Relaxed crystal structures

Mg3MnS4 (P-43m), relaxed in r2SCAN:
{"group": "P-43m", "cell": {"a": 5.645}, "sites": [["Mg", "3c", 0, 0.5, 0.5], ["Mn", "1a", 0, 0, 0], ["S", "4e", 0.2484, 0.2484, 0.2484]]}

Na2MnSiO4 (Pc), relaxed in r2SCAN:
{"group": "Pc", "cell": {"a": 5.319, "b": 5.625, "c": 8.74, "beta": 127.24}, "sites": [["Na", "2a", 0, 0.1649, 0], ["Na", "2a", 0.2516, 0.3198, 0.7553], ["Mn", "2a", 0.7364, 0.3185, 0.247], ["Si", "2a", 0.4856, 0.1844, 0.5016], ["O", "2a", 0.158, 0.2043, 0.4797], ["O", "2a", 0.4226, 0.295, 0.3077], ["O", "2a", 0.5882, 0.096, 0.0234], ["O", "2a", 0.7631, 0.3322, 0.6948]]}

Zn3MnS4 (P3m1), relaxed in r2SCAN+U:
{"group": "P3m1", "cell": {"a": 3.837, "c": 12.689}, "sites": [["Zn", "1a", 0, 0, 0], ["Zn", "1a", 0, 0, 0.4894], ["Zn", "1b", "1/3", "2/3", 0.2447], ["Mn", "1b", "1/3", "2/3", 0.7434], ["S", "1a", 0, 0, 0.3051], ["S", "1a", 0, 0, 0.8159], ["S", "1b", "1/3", "2/3", 0.0603], ["S", "1b", "1/3", "2/3", 0.551]]}

Na2MnGeO4 (Pc), relaxed in r2SCAN:
{"group": "Pc", "cell": {"a": 5.4, "b": 5.756, "c": 8.91, "beta": 127.16}, "sites": [["Na", "2a", 0, 0.1684, 0], ["Na", "2a", 0.2528, 0.3235, 0.7553], ["Mn", "2a", 0.7378, 0.3202, 0.2475], ["Ge", "2a", 0.4868, 0.1813, 0.5021], ["O", "2a", 0.1412, 0.2003, 0.4808], ["O", "2a", 0.4153, 0.2995, 0.2968], ["O", "2a", 0.5938, 0.1132, 0.0227], ["O", "2a", 0.7787, 0.3373, 0.7055]]}

Li2MnSnSe4 (I-4), relaxed in r2SCAN:
{"group": "I-4", "cell": {"a": 5.958, "c": 11.515}, "sites": [["Li", "2a", 0, 0, 0], ["Li", "2c", 0, 0.5, 0.25], ["Mn", "2b", 0, 0, 0.5], ["Sn", "2d", 0, 0.5, 0.75], ["Se", "8g", 0.2466, 0.2523, 0.6228]]}

Li2MnSnSe4 (Pc), relaxed in r2SCAN:
{"group": "Pc", "cell": {"a": 6.793, "b": 7.177, "c": 10.802, "beta": 128.8}, "sites": [["Li", "2a", 0, 0.1578, 0], ["Li", "2a", 0.2509, 0.3315, 0.7546], ["Mn", "2a", 0.7442, 0.3274, 0.2489], ["Sn", "2a", 0.4966, 0.1715, 0.5013], ["Se", "2a", 0.1219, 0.1793, 0.5015], ["Se", "2a", 0.3725, 0.332, 0.2518], ["Se", "2a", 0.6226, 0.1619, 0.0021], ["Se", "2a", 0.8671, 0.3377, 0.7486]]}

Li2MnSnO4 (Pc), relaxed in r2SCAN:
{"group": "Pc", "cell": {"a": 5.177, "b": 5.767, "c": 8.33, "beta": 128.41}, "sites": [["Li", "2a", 0, 0.1725, 0], ["Li", "2a", 0.2514, 0.3337, 0.7509], ["Mn", "2a", 0.7517, 0.3493, 0.2484], ["Sn", "2a", 0.4978, 0.1545, 0.4998], ["O", "2a", 0.1182, 0.164, 0.5017], ["O", "2a", 0.3642, 0.3312, 0.2566], ["O", "2a", 0.6169, 0.1663, -0.0031], ["O", "2a", 0.8666, 0.3173, 0.7456]]}
